Relaxed structures from a DFT study of randomly placed Al atoms on Li sites in Al3Li (Pm-3m); 5.8 per 100 lattice sites, or 23% of the Li sites

They can include metastable forms, forms that only their symmetry keeps from distorting, and reference structures, such as a clean host or a free molecule. Many lattices were held, and may come from another functional. Learned potentials proposed many of the starting structures, and made any amorphous part.

A periodic cell (168 Al and 40 Li atoms), relaxed in PBEsol with the lattice free:
208
Lattice="-0.0049 -12.0654 -8.0411 -0.0017 -8.0393 12.0551 -16.0041 -0.0057 -0.0014" pbc="T T T"
Li -16.005 -12.066 -8.028
Li -12.001 -12.075 -8.024
Al -14.012 -12.073 -6.035
Al -10.003 -12.064 -6.033
Al -6.001 -12.057 -6.028
Al -2.007 -12.062 -6.033
Al -12.006 -10.055 -6.034
Al -8.001 -10.061 -6.031
Al -4.009 -10.05 -6.023
Al -0.009 -10.052 -6.031
Al -14.016 -14.082 -4.027
Al -10.006 -14.079 -4.019
Al -6.005 -14.077 -4.017
Al -2.005 -14.075 -4.025
Li -15.998 -12.063 -4.02
Li -12.015 -12.083 -4.033
Li -8.018 -12.077 -4.019
Al -4.001 -12.071 -4.012
Al -14.004 -10.059 -4.021
Al -10.011 -10.052 -4.027
Al -5.999 -10.054 -4.026
Al -2.005 -10.054 -4.023
Li -12.031 -8.051 -4.027
Li -16.001 -8.046 -4.025
Al -8.009 -8.036 -4.028
Li -3.982 -8.045 -3.997
Al -14.006 -6.032 -4.015
Al -2.005 -6.03 -4.018
Al -6.01 -16.088 -2.01
Al -12.008 -14.08 -2.015
Al -8.007 -14.077 -2.008
Al -4.007 -14.078 -2.01
Al -0.007 -14.071 -2.024
Al -14.007 -12.069 -2.018
Al -10.012 -12.064 -2.014
Al -6.01 -12.064 -2.013
Al -1.998 -12.062 -2.013
Al -16.005 -10.059 -2.014
Al -12.006 -10.058 -2.018
Al -8.006 -10.053 -2.024
Al -4.004 -10.055 -2.016
Al -14.005 -8.043 -2.004
Al -10.011 -8.042 -2.019
Al -6.003 -8.042 -2.021
Al -1.995 -8.041 -2.009
Al -16 -6.037 -2.002
Al -12.002 -6.034 -2.013
Al -8.005 -6.032 -2.008
Al -4.002 -6.026 -2.013
Al -14.004 -4.021 -2.008
Al -10.011 -4.027 -2.011
Al -5.998 -4.019 -2.004
Al -1.993 -4.02 -2.009
Li -12.02 -16.074 -0.011
Al -8.009 -16.084 0.007
Li -3.997 -16.098 -0.019
Li -0.008 -16.066 -0.014
Al -14.012 -14.077 -0.009
Al -10.013 -14.076 -0.002
Al -6 -14.077 -0.002
Al -2.014 -14.071 -0.004
Li -16.005 -12.079 -0.007
Li -12.016 -12.077 -0.004
Li -8.016 -12.068 -0.011
Li -4.001 -12.052 -0.01
Al -14.009 -10.061 -0.006
Al -10.012 -10.051 -0.007
Al -6.006 -10.057 -0.007
Al -2.003 -10.059 -0.004
Li -7.995 -8.056 -0.005
Li -0.014 -8.055 0.004
Al -12.012 -8.049 -0.001
Li -3.997 -8.039 -0.006
Al -14.004 -6.031 0
Al -10.001 -6.039 -0.007
Al -6.01 -6.033 -0.003
Al -1.998 -6.029 -0.002
Li -11.998 -4.025 0.013
Li -7.998 -4.002 0.017
Li -4.006 -4.026 0.002
Al -0.003 -4.019 0.006
Al -14.007 -2.013 -0.005
Al -10.008 -2.018 -0.005
Al -5.993 -2.009 0.002
Al -1.993 -2.005 0.002
Li -8.008 -0.03 0.007
Li -4.005 -0.008 -0.003
Al -12.004 -18.094 2.007
Al -8.009 -18.106 2.009
Al -4.008 -18.091 2.002
Al -0.005 -18.093 2.004
Al -14.01 -16.093 1.997
Al -10.015 -16.087 2.011
Al -6.006 -16.087 2.005
Al -2.006 -16.085 2.004
Al -12.008 -14.084 2.004
Al -8.004 -14.072 2.01
Al -4.013 -14.08 1.995
Al -0.013 -14.075 2.013
Al -14.013 -12.067 1.998
Al -10.01 -12.065 2.001
Al -6.012 -12.071 2.002
Al -2 -12.067 2.002
Al -12.008 -10.061 2.006
Al -8.009 -10.055 2
Al -4.005 -10.057 2.003
Al -0.004 -10.058 2.007
Al -14.009 -8.041 2.001
Al -10.01 -8.047 2.003
Al -6 -8.049 2.006
Al -2.002 -8.044 2.006
Al -16.001 -6.034 1.999
Al -12.004 -6.035 2.009
Al -8.005 -6.038 2.005
Al -4.001 -6.032 2.006
Al -14.005 -4.025 2.004
Al -10.005 -4.03 2.013
Al -5.996 -4.022 2.018
Al -2.004 -4.017 2.012
Al -12.007 -2.016 2.004
Al -7.999 -2.008 2.015
Al -3.996 -2.01 2.009
Al -0.001 -2.009 2.013
Al -14.008 -18.11 4.01
Al -10.009 -18.099 4.014
Al -6 -18.099 4.02
Al -2.011 -18.093 4.014
Li -15.995 -16.095 4.022
Li -12.036 -16.083 4.023
Al -8.006 -16.091 4.015
Al -4.002 -16.075 4.013
Al -14.016 -14.077 4.014
Al -10.005 -14.069 4.015
Al -6.008 -14.063 4.015
Al -2.006 -14.071 4.017
Li -15.991 -12.067 4.012
Li -12.033 -12.082 4.009
Li -8.022 -12.05 4.003
Al -3.993 -12.07 4.006
Al -10.014 -10.056 4.015
Al -6.001 -10.063 4.013
Al -2.002 -10.058 4.016
Al -14.007 -10.05 4.012
Li -12.011 -8.046 4.01
Al -8.002 -8.045 4.005
Li -3.995 -8.036 4.011
Li -0.009 -8.043 4.01
Al -14.003 -6.036 4.011
Al -10.003 -6.038 4.021
Al -6.006 -6.03 4.021
Al -1.995 -6.029 4.016
Li -15.999 -4.029 4.023
Li -12.011 -4.008 4.019
Li -8.01 -4.02 4.015
Li -3.995 -4.034 4.026
Al -14.012 -16.088 6.026
Al -10.013 -16.084 6.014
Al -5.999 -16.081 6.031
Al -2.014 -16.081 6.027
Al -12.005 -14.076 6.026
Al -8.002 -14.062 6.014
Al -4.013 -14.069 6.036
Al -0.012 -14.069 6.02
Al -14.01 -12.061 6.03
Al -10.005 -12.064 6.019
Al -6.007 -12.064 6.016
Al -2.001 -12.059 6.031
Al -12.006 -10.057 6.019
Al -8.007 -10.062 6.022
Al -4.003 -10.057 6.023
Al -0.002 -10.054 6.024
Al -14.006 -8.045 6.012
Al -10.006 -8.05 6.028
Al -6.006 -8.05 6.022
Al -2 -8.044 6.025
Al -16.002 -6.038 6.024
Al -12.002 -6.035 6.02
Al -8.005 -6.04 6.034
Al -4 -6.041 6.03
Al -14.002 -4.032 6.025
Al -10 -4.028 6.036
Al -2.001 -4.018 6.024
Al -10.014 -14.076 8.03
Al -6 -14.067 8.028
Li -12.014 -12.071 8.022
Al -8.006 -12.07 8.046
Li -3.997 -12.054 8.049
Li -0.003 -12.081 8.036
Al -14.012 -10.058 8.033
Al -10.011 -10.056 8.027
Al -6 -10.058 8.031
Al -1.99 -10.052 8.037
Li -7.995 -8.058 8.04
Al -16.003 -8.04 8.031
Al -12.022 -8.046 8.035
Li -3.993 -8.046 8.049
Al -14.003 -6.031 8.031
Al -10.01 -6.039 8.037
Al -6.002 -6.037 8.039
Al -1.994 -6.029 8.039
Al -16 -10.055 10.043
Al -12.006 -10.063 10.042
Al -8.006 -10.058 10.041
Al -3.994 -10.052 10.048
Al -14.008 -8.047 10.048
Al -10.008 -8.044 10.039
Al -6.006 -8.038 10.05
Al -1.988 -8.04 10.054

A periodic cell (168 Al and 40 Li atoms), relaxed in PBEsol with the lattice free:
208
Lattice="-12.0486 -8.0392 -3.9911 -8.0346 3.9935 12.0321 -3.9902 12.0402 -8.0233" pbc="T T T"
Al -14.036 4.011 -10.014
Al -12.022 6.014 -10.017
Al -14.031 1.996 -8.007
Li -16.046 3.989 -7.998
Li -12.033 3.994 -8.009
Al -14.024 6.015 -8.01
Al -10.013 6.012 -8.012
Li -12.005 8.021 -8.009
Li -8.019 8.046 -8.026
Al -6.002 10.032 -8.027
Li -4.002 12.028 -8.021
Al -12.047 -2.019 -5.994
Al -14.046 -0.015 -5.995
Al -10.027 -0.007 -6
Al -16.045 1.997 -5.998
Al -12.027 1.997 -6.001
Al -18.05 3.994 -6.001
Al -14.035 4.006 -6.004
Al -10.019 4.006 -6.004
Al -16.039 6.006 -6.01
Al -12.019 6.009 -6.005
Al -8.01 6.023 -6.01
Al -14.036 8.018 -6.004
Al -10.011 8.016 -6.008
Al -6.011 8.022 -6.018
Al -8.012 10.03 -6.014
Al -3.994 10.043 -6.02
Al -5.998 12.045 -6.015
Al -12.043 -4.03 -3.986
Al -14.051 -2.017 -3.99
Al -10.037 -2.01 -3.991
Al -16.064 -0.007 -3.988
Li -12.034 -0.003 -4.005
Li -8.017 -0.031 -4.002
Al -18.058 1.992 -3.991
Al -14.039 1.988 -3.993
Al -10.022 1.992 -4.001
Al -6.018 1.996 -4.015
Li -16.053 3.997 -3.991
Li -12.037 3.993 -4.001
Al -8.01 4.004 -4.009
Al -4.01 4.01 -4.013
Al -18.054 6 -3.999
Al -14.038 6.004 -4.002
Al -10.014 6.009 -4.009
Al -6.006 6.03 -4.012
Al -2.002 6.025 -4.006
Li -16.047 7.988 -3.988
Al -12.023 8.009 -3.998
Li -8.014 8.044 -4.005
Li -3.996 8.054 -4.018
Al -14.03 10.015 -4.005
Al -10.022 10.026 -4.002
Al -6.008 10.033 -4.009
Li -8.006 12.028 -4.012
Al -12.046 -6.036 -1.984
Al -14.063 -4.024 -1.987
Al -10.03 -4.021 -1.995
Al -16.052 -2.026 -1.986
Al -12.046 -2.011 -1.989
Al -8.035 -2.016 -1.99
Al -14.047 -0.021 -1.987
Al -10.032 -0.014 -1.988
Al -6.02 -0.002 -2.007
Al -16.053 1.985 -1.99
Al -12.034 1.986 -1.99
Al -8.018 1.994 -2.004
Al -4.01 2 -2.008
Al -18.06 3.991 -1.99
Al -14.038 3.989 -1.995
Al -10.018 4 -2.008
Al -6.011 4.012 -2.007
Al -2.008 4.017 -2.005
Al -20.06 5.99 -1.99
Al -16.05 5.995 -1.994
Al -12.025 5.994 -2.001
Al -8.012 6.016 -2.009
Al -4.003 6.021 -2.006
Al -18.052 8.006 -1.997
Al -14.036 8.009 -1.993
Al -10.021 8.014 -1.997
Al -6.007 8.022 -2.009
Al -16.037 10.017 -2.002
Al -12.029 10.021 -1.998
Al -8.015 10.022 -1.998
Al -10.017 12.024 -2.002
Al -8.008 14.032 -2.007
Al -14.062 -6.035 0.017
Li -16.09 -4.048 0.033
Al -12.053 -4.028 0.007
Al -14.064 -2.021 0.017
Al -10.032 -2.023 0.015
Al -6.027 -2.012 0.008
Li -16.087 -0.018 0.024
Al -12.037 -0.019 0.027
Li -8.003 -0.006 0.005
Li -4.023 -0.017 0.008
Al -18.067 1.987 0.016
Al -14.052 1.978 0.012
Al -10.021 1.991 0.004
Al -6.015 2.004 -0.005
Al -2.013 2.007 -0.001
Li -20.056 3.979 0.027
Li -16.054 3.989 0.016
Li -12.041 3.994 0.006
Li -8.024 4.002 0.016
Li -4.018 3.999 0.005
Al -22.066 5.988 0.017
Al -18.058 5.999 0.017
Al -14.043 6.001 0.012
Al -10.022 6.003 0.001
Al -6.011 6.009 -0.007
Al -20.057 7.993 0.012
Li -16.051 7.992 0.006
Li -12.026 7.991 0.006
Li -8.014 8.014 0.01
Al -18.045 10.008 0.01
Al -14.035 10.016 0.006
Al -10.031 10.014 0.005
Al -12.021 12.034 0.007
Li -8.009 12.025 -0.003
Al -10.01 14.035 0.004
Al -14.056 -4.031 2.019
Al -16.059 -2.029 2.021
Al -12.045 -2.033 2.024
Al -8.038 -2.017 2.015
Al -18.073 -0.025 2.028
Al -14.061 -0.022 2.02
Al -10.027 -0.02 2.017
Al -6.023 -0.013 2.014
Al -20.078 1.978 2.028
Al -16.056 1.98 2.016
Al -12.039 1.99 2.005
Al -8.026 1.987 2.006
Al -4.01 2.002 2.004
Al -22.073 3.987 2.024
Al -18.065 3.996 2.02
Al -14.043 3.985 2.015
Al -10.031 3.992 2.007
Al -6.013 4.006 2
Al -20.057 5.995 2.022
Al -16.051 5.995 2.016
Al -12.035 5.993 2.013
Al -8.021 6.011 2.007
Al -18.045 8.001 2.022
Al -14.039 8.006 2.011
Al -10.034 8.011 2.016
Al -6.021 8.018 2.007
Al -16.042 10.012 2.009
Al -12.035 10.017 2.012
Al -8.024 10.021 2.005
Al -14.035 12.022 2.009
Al -10.023 12.025 2.009
Al -12.022 14.033 2.004
Li -16.072 -4.041 4.026
Al -18.069 -2.039 4.04
Al -14.059 -2.033 4.02
Li -20.062 -0.033 4.036
Li -16.08 -0.02 4.018
Al -12.054 -0.006 4.014
Li -8.015 -0.008 4.016
Al -18.075 1.983 4.029
Al -14.055 1.988 4.014
Al -10.024 1.988 4.013
Al -6.023 1.99 4.015
Li -20.065 3.985 4.027
Li -16.07 3.968 4.015
Li -12.032 3.983 4.016
Li -8.01 4 4.006
Al -18.054 5.993 4.022
Al -14.047 5.987 4.016
Al -10.028 5.998 4.017
Al -6.017 6.007 4.01
Al -16.042 8.002 4.022
Al -12.033 7.998 4.018
Li -8.016 8.015 4.017
Al -14.038 10.022 4.013
Al -10.035 10.024 4.012
Li -12.033 12.043 4.021
Al -18.074 -4.043 6.043
Al -20.078 -2.038 6.045
Al -16.066 -2.03 6.035
Al -18.067 -0.028 6.043
Al -14.062 -0.023 6.019
Al -10.036 -0.021 6.015
Al -16.061 1.978 6.023
Al -12.043 1.985 6.017
Al -8.03 1.986 6.02
Al -14.049 3.997 6.016
Al -10.036 3.994 6.018
Al -6.024 3.994 6.024
Al -16.049 5.986 6.021
Al -12.042 5.993 6.017
Al -8.031 6.003 6.019
Al -14.043 8.007 6.017
Al -10.03 8.011 6.019
Al -12.04 10.023 6.016
Al -18.067 -2.035 8.043
Li -16.051 -0.012 8.038
Li -12.057 -0.01 8.028
Al -14.054 1.984 8.02
Al -10.041 1.985 8.019
Li -12.046 3.978 8.034
Li -8.032 3.994 8.014
Al -10.034 6.002 8.024
Al -14.058 -0.026 10.031
Al -12.049 1.987 10.024
Al -10.038 3.996 10.026

A periodic cell (168 Al and 40 Li atoms), relaxed in PBEsol with the lattice free:
208
Lattice="-4.022 12.0392 0.0046 -0.0007 -0.0065 -15.9954 -16.1248 -4.0252 -0.0023" pbc="T T T"
Al -12.092 -0.033 -15.993
Li -8.035 -0.025 -15.991
Li -4.027 -0.017 -15.986
Li -0.034 -0.01 -15.992
Al -10.071 1.988 -15.989
Al -6.039 1.996 -15.992
Al -8.051 4.002 -15.989
Al -10.066 6.008 -15.988
Al -6.04 6.011 -15.988
Al -16.122 -2.02 -13.999
Al -12.096 -2.035 -13.996
Al -8.064 -2.017 -13.994
Al -14.121 -0.013 -14.003
Al -10.067 -0.011 -13.991
Al -6.049 -0.01 -13.994
Al -2.019 -0.01 -13.994
Al -16.117 2.003 -14.003
Al -12.091 1.994 -14.003
Al -8.061 1.996 -13.993
Al -4.028 1.998 -13.998
Al -18.136 4.003 -13.999
Al -14.101 3.999 -14.001
Al -10.081 3.996 -13.992
Al -6.029 4.004 -13.995
Al -2.006 4.013 -13.994
Al -16.116 6.012 -14.001
Al -12.08 6.003 -13.995
Al -8.055 6.012 -13.992
Al -4.026 6.01 -13.989
Al -18.14 8.017 -13.994
Al -14.093 8.016 -13.994
Al -10.07 8.008 -13.991
Al -6.04 8.013 -13.994
Al -8.055 10.013 -13.993
Al -4.025 10.026 -13.999
Al -14.111 -2.024 -12.005
Al -10.084 -2.02 -12.001
Al -16.129 -0.022 -11.99
Al -12.104 -0.011 -11.996
Li -8.053 -0.019 -11.983
Li -4.037 -0.019 -11.994
Al -18.127 1.998 -12.001
Al -14.114 1.996 -12.004
Al -10.078 1.998 -12.002
Al -6.041 1.999 -11.996
Al -2.013 1.994 -11.997
Li -16.126 4.015 -11.979
Li -12.1 4.015 -11.976
Al -8.046 4.012 -11.995
Li -4.009 3.995 -11.989
Al -18.137 6.011 -12
Al -14.102 6.008 -11.998
Al -10.071 6.01 -11.993
Al -6.031 6.014 -11.994
Li -16.111 7.992 -11.969
Li -12.092 8.013 -11.986
Al -8.053 8.015 -11.984
Li -4.016 8.034 -11.988
Al -10.072 10.017 -11.991
Al -6.04 10.018 -11.99
Li -4.034 12.018 -11.986
Al -16.125 -2.022 -9.999
Al -12.094 -2.023 -9.997
Al -8.063 -2.017 -9.996
Al -14.112 -0.012 -9.992
Al -10.074 -0.009 -10.001
Al -6.049 -0.01 -9.997
Al -2.019 -0.008 -9.995
Al -16.12 1.995 -9.994
Al -12.088 1.994 -9.998
Al -8.061 2.003 -10.003
Al -4.027 1.998 -9.995
Al -18.14 3.999 -9.993
Al -14.101 3.998 -9.992
Al -10.072 4.002 -9.997
Al -6.035 4.007 -9.995
Al -2.012 4.01 -9.994
Al -16.121 6.005 -9.987
Al -12.08 6.008 -9.99
Al -8.055 6.009 -9.992
Al -4.024 6.01 -10.002
Al -18.143 8.018 -9.996
Al -14.093 8.016 -9.988
Al -10.075 8.012 -9.99
Al -6.035 8.017 -9.989
Al -8.054 10.015 -9.988
Al -4.029 10.026 -9.988
Al -14.111 -2.016 -7.998
Al -10.082 -2.021 -7.995
Li -16.136 -0.018 -7.988
Li -12.087 -0.01 -7.996
Li -8.058 -0.016 -7.999
Li -4.033 -0.003 -8.006
Al -18.133 1.998 -7.997
Al -14.105 1.991 -7.993
Al -10.076 1.994 -8.002
Al -6.045 2 -8.001
Al -2.015 2.003 -8.002
Li -16.12 4.001 -8.003
Li -12.09 4.009 -7.993
Li -8.057 3.997 -7.979
Li -4.029 4.012 -7.991
Al -18.136 6.01 -7.989
Al -14.104 6.008 -7.987
Al -10.068 6.007 -8.002
Al -6.042 6.012 -8.001
Li -16.121 8.007 -8.009
Li -12.086 8.013 -7.993
Li -8.056 8.016 -7.981
Li -4.028 8.02 -7.993
Al -10.069 10.021 -7.996
Al -6.042 10.025 -7.995
Li -4.028 12.029 -7.997
Al -16.128 -2.02 -6.004
Al -12.094 -2.029 -6.001
Al -8.063 -2.016 -6.001
Al -14.112 -0.013 -5.994
Al -10.071 -0.016 -6.001
Al -6.044 -0.007 -6.004
Al -2.019 -0.002 -6.005
Al -16.12 2.007 -5.996
Al -12.091 1.985 -5.993
Al -8.057 1.995 -5.998
Al -4.029 1.999 -6.002
Al -18.142 4.008 -6
Al -14.101 4.002 -5.99
Al -10.077 3.998 -6.002
Al -6.037 4.005 -6
Al -2.017 4.016 -6.003
Al -16.118 6.017 -5.994
Al -12.088 6.005 -6
Al -8.056 6.014 -6.003
Al -4.026 6.018 -6.004
Al -18.143 8.014 -5.996
Al -14.094 8.016 -5.995
Al -10.071 8.017 -6.002
Al -6.039 8.024 -6
Al -8.054 10.029 -5.997
Al -4.028 10.033 -5.992
Al -14.117 -2.018 -3.996
Al -10.067 -2.02 -3.997
Li -16.143 -0.009 -4.012
Al -12.083 -0.023 -3.997
Li -8.045 -0.008 -4.008
Al -4.033 -0.001 -4.003
Li -0.025 0.005 -4.004
Al -14.103 1.995 -3.993
Al -10.067 1.992 -3.991
Al -6.044 2.006 -3.998
Al -2.022 2.009 -4.003
Al -16.122 4.016 -3.997
Li -12.069 4.004 -4.012
Li -8.059 4.016 -4.007
Li -4.028 4.016 -4.004
Al -18.147 6.016 -3.994
Al -14.095 6.014 -3.992
Al -10.067 6.008 -3.998
Al -6.04 6.011 -3.998
Al -2.018 6.03 -3.999
Al -16.12 8.015 -3.996
Li -12.058 8.008 -4
Li -8.056 8.01 -4.004
Li -4.05 8.011 -4.002
Al -10.068 10.026 -4
Al -6.043 10.03 -4
Al -16.123 -2.013 -2.003
Al -12.095 -2.024 -2.002
Al -8.065 -2.01 -2.007
Al -14.117 -0.007 -2
Al -10.064 -0.011 -1.991
Al -6.044 -0.002 -2
Al -2.021 0.001 -2.005
Al -16.117 2.007 -2.003
Al -12.092 1.992 -1.995
Al -8.057 2.001 -1.991
Al -4.03 2.001 -2.001
Al -18.146 4.012 -2.001
Al -14.092 4.003 -2.003
Al -10.075 3.998 -1.991
Al -6.036 4.008 -1.995
Al -2.014 4.022 -2.003
Al -16.114 6.018 -1.998
Al -12.088 6.004 -1.997
Al -8.056 6.015 -1.992
Al -4.028 6.02 -1.995
Al -18.146 8.018 -1.996
Al -14.088 8.02 -1.997
Al -10.065 8.017 -1.997
Al -6.044 8.023 -1.998
Al -8.053 10.028 -2.003
Al -4.024 10.035 -2.002
Al -14.121 -2.017 -0.006
Al -10.068 -2.022 -0.004
Li -16.154 -0.013 -0.007
Al -18.138 2.008 -0.003
Al -14.108 1.997 -0.004
Al -2.019 2.006 0.001
Al -16.118 4.021 -0.006
Li -12.082 4.014 0.002
Li -4.017 4.013 -0.002
Al -18.145 6.019 -0.005
Al -14.089 6.018 -0.004
Al -16.118 8.016 0
Li -12.062 8.024 0.004
Li -8.055 8.028 -0.006
Li -4.038 8.026 0.003
Al -10.064 10.025 0.003
Al -6.043 10.026 0.001

A periodic cell (156 Al and 52 Li atoms), relaxed in PBEsol with the lattice free:
208
Lattice="-0.0055 -12.0058 -7.9969 -0.0043 -7.9996 11.9889 -16.0079 -0.0077 0.0006" pbc="T T T"
Al -14.012 -12.011 -5.998
Al -10.01 -12.009 -5.998
Al -6.008 -12.007 -5.998
Al -2.006 -12.005 -5.999
Al -12.01 -10.011 -5.999
Al -8.008 -10.009 -5.999
Al -4.006 -10.007 -5.999
Al -0.004 -10.005 -5.999
Al -14.014 -14.011 -4
Al -10.012 -14.01 -4
Al -6.01 -14.008 -4
Al -2.008 -14.006 -4.001
Li -12.013 -12.012 -3.998
Li -8.011 -12.01 -3.997
Li -4.009 -12.008 -3.997
Li -0.007 -12.006 -3.998
Al -14.012 -10.01 -3.999
Al -10.01 -10.008 -3.999
Al -6.008 -10.006 -3.999
Al -2.006 -10.004 -4
Li -12.011 -8.011 -3.997
Li -8.008 -8.009 -3.996
Li -4.007 -8.007 -3.997
Li -0.005 -8.005 -3.997
Al -14.01 -6.009 -3.998
Al -10.008 -6.007 -3.998
Al -6.006 -6.005 -3.998
Al -2.004 -6.003 -3.999
Al -12.012 -14.011 -2.003
Al -8.01 -14.009 -2.003
Al -4.008 -14.007 -2.003
Al -0.006 -14.005 -2.003
Al -14.012 -12.01 -2.002
Al -10.01 -12.008 -2.002
Al -6.008 -12.006 -2.001
Al -2.006 -12.004 -2.002
Al -12.01 -10.01 -2.002
Al -8.008 -10.008 -2.002
Al -4.006 -10.006 -2.002
Al -0.004 -10.004 -2.002
Al -14.011 -8.009 -2.001
Al -10.008 -8.007 -2.001
Al -6.006 -8.005 -2
Al -2.005 -8.003 -2.001
Al -12.008 -6.008 -2.001
Al -8.006 -6.007 -2.001
Al -4.004 -6.005 -2.001
Al -0.002 -6.002 -2.001
Al -14.009 -4.008 -2
Al -10.006 -4.006 -2
Al -6.004 -4.004 -1.999
Al -2.003 -4.002 -2
Li -12.014 -16.012 -0.001
Li -8.012 -16.011 -0.002
Li -4.011 -16.009 -0.002
Li -0.009 -16.006 -0.002
Al -14.014 -14.011 -0.003
Al -10.012 -14.009 -0.003
Al -6.01 -14.007 -0.003
Al -2.008 -14.005 -0.004
Li -12.013 -12.011 -0.001
Li -8.011 -12.009 0
Li -4.009 -12.007 0
Li -0.006 -12.005 -0.001
Al -14.012 -10.009 -0.002
Al -10.01 -10.007 -0.002
Al -6.008 -10.006 -0.002
Al -2.006 -10.004 -0.003
Li -12.011 -8.01 0
Li -8.009 -8.008 0.001
Li -4.007 -8.006 0.001
Li -0.005 -8.004 0
Al -14.01 -6.008 -0.001
Al -10.008 -6.006 -0.001
Al -6.006 -6.004 -0.001
Al -2.004 -6.002 -0.002
Li -12.009 -4.009 0.001
Li -8.007 -4.007 0.001
Li -4.005 -4.005 0.001
Li -0.003 -4.003 0.001
Al -14.008 -2.007 -0.001
Al -10.006 -2.005 -0.001
Al -6.004 -2.003 0
Al -2.002 -2.001 -0.001
Li -12.007 -0.007 0.002
Li -8.005 -0.005 0.003
Li -4.003 -0.003 0.003
Li -0.001 -0.001 0.002
Al -12.014 -18.011 1.993
Al -8.012 -18.01 1.993
Al -4.01 -18.007 1.993
Al -0.008 -18.005 1.993
Al -14.014 -16.011 1.995
Al -10.012 -16.009 1.995
Al -6.011 -16.007 1.994
Al -2.009 -16.005 1.994
Al -12.012 -14.01 1.994
Al -8.01 -14.008 1.994
Al -4.008 -14.006 1.994
Al -0.006 -14.004 1.994
Al -14.012 -12.009 1.995
Al -10.011 -12.007 1.995
Al -6.009 -12.005 1.995
Al -2.006 -12.003 1.995
Al -12.01 -10.009 1.995
Al -8.008 -10.007 1.995
Al -4.006 -10.005 1.995
Al -0.004 -10.003 1.995
Al -14.011 -8.008 1.996
Al -10.009 -8.006 1.996
Al -6.007 -8.004 1.996
Al -2.004 -8.002 1.996
Al -12.008 -6.007 1.996
Al -8.006 -6.006 1.996
Al -4.004 -6.004 1.996
Al -0.002 -6.002 1.996
Al -14.009 -4.007 1.998
Al -10.007 -4.005 1.997
Al -6.005 -4.003 1.997
Al -2.003 -4.001 1.997
Al -12.006 -2.006 1.997
Al -8.004 -2.004 1.997
Al -4.002 -2.002 1.997
Al 0 -2 1.997
Al -14.016 -18.011 3.993
Al -10.014 -18.009 3.993
Al -6.012 -18.007 3.993
Al -2.01 -18.005 3.992
Li -12.015 -16.011 3.996
Li -8.013 -16.009 3.995
Li -4.011 -16.007 3.995
Li -0.009 -16.006 3.995
Al -14.014 -14.01 3.994
Al -10.012 -14.008 3.994
Al -6.01 -14.006 3.993
Al -2.008 -14.004 3.993
Li -12.013 -12.01 3.996
Li -8.011 -12.008 3.996
Li -4.009 -12.006 3.996
Li -0.007 -12.004 3.996
Al -14.012 -10.008 3.995
Al -10.01 -10.006 3.995
Al -6.008 -10.005 3.994
Al -2.006 -10.002 3.994
Li -12.011 -8.008 3.998
Li -8.009 -8.007 3.997
Li -4.007 -8.005 3.997
Li -0.005 -8.003 3.997
Al -14.01 -6.007 3.996
Al -10.008 -6.005 3.995
Al -6.006 -6.003 3.995
Al -2.004 -6.001 3.995
Li -12.009 -4.007 3.998
Li -8.007 -4.006 3.998
Li -4.005 -4.004 3.998
Li -0.003 -4.002 3.998
Al -14.015 -16.009 5.992
Al -10.013 -16.008 5.991
Al -6.011 -16.006 5.991
Al -2.009 -16.004 5.991
Al -12.012 -14.009 5.991
Al -8.01 -14.007 5.991
Al -4.008 -14.005 5.991
Al -0.006 -14.003 5.991
Al -14.013 -12.008 5.992
Al -10.01 -12.006 5.992
Al -6.009 -12.005 5.992
Al -2.007 -12.002 5.992
Al -12.01 -10.008 5.992
Al -8.008 -10.006 5.992
Al -4.006 -10.004 5.992
Al -0.004 -10.002 5.992
Al -14.011 -8.007 5.994
Al -10.008 -8.005 5.993
Al -6.007 -8.003 5.993
Al -2.005 -8.001 5.993
Al -12.008 -6.006 5.993
Al -8.006 -6.005 5.993
Al -4.004 -6.003 5.993
Al -0.002 -6 5.993
Al -14.009 -4.006 5.995
Al -10.007 -4.004 5.994
Al -6.005 -4.002 5.994
Al -2.003 -4 5.994
Li -12.013 -12.009 7.993
Li -8.011 -12.007 7.994
Li -4.009 -12.005 7.993
Li -0.007 -12.003 7.993
Al -14.012 -10.007 7.992
Al -10.01 -10.005 7.992
Al -6.008 -10.004 7.992
Al -2.006 -10.002 7.991
Li -12.011 -8.008 7.994
Li -8.009 -8.006 7.995
Li -4.007 -8.004 7.994
Li -0.005 -8.002 7.994
Al -14.01 -6.006 7.993
Al -10.008 -6.004 7.993
Al -6.006 -6.003 7.992
Al -2.005 -6 7.992
Al -12.01 -10.007 9.989
Al -8.008 -10.005 9.989
Al -4.006 -10.003 9.989
Al -0.005 -10.001 9.988
Al -14.011 -8.006 9.99
Al -10.009 -8.004 9.99
Al -6.007 -8.002 9.99
Al -2.005 -8 9.99
